Relaxed crystal structures

Hf4NbC4 (I4/m), relaxed in r2SCAN:
{"group": "I4/m", "cell": {"a": 7.261, "c": 4.625}, "sites": [["Hf", "8h", 0.1907, 0.3912, 0], ["Nb", "2a", 0, 0, 0], ["C", "8h", 0.0963, 0.7048, 0]]}

ZrTi4C5 (I4/m), no spin, relaxed in r2SCAN:
{"group": "I4/m", "cell": {"a": 6.977, "c": 4.424}, "sites": [["Ti", "8h", 0.1978, 0.4003, 0], ["Zr", "2a", 0, 0, 0], ["C", "2b", 0, 0, 0.5], ["C", "8h", 0.1021, 0.6919, 0]]}

ZrTi4C5 (R-3m), no spin, relaxed in r2SCAN:
{"group": "R-3m", "cell": {"a": 3.123, "c": 38.108}, "sites": [["Zr", "3a", 0, 0, 0], ["Ti", "6c", 0, 0, 0.1991], ["Ti", "6c", 0, 0, 0.4027], ["C", "6c", 0, 0, 0.1018], ["C", "6c", 0, 0, 0.2963], ["C", "3b", 0, 0, 0.5]]}
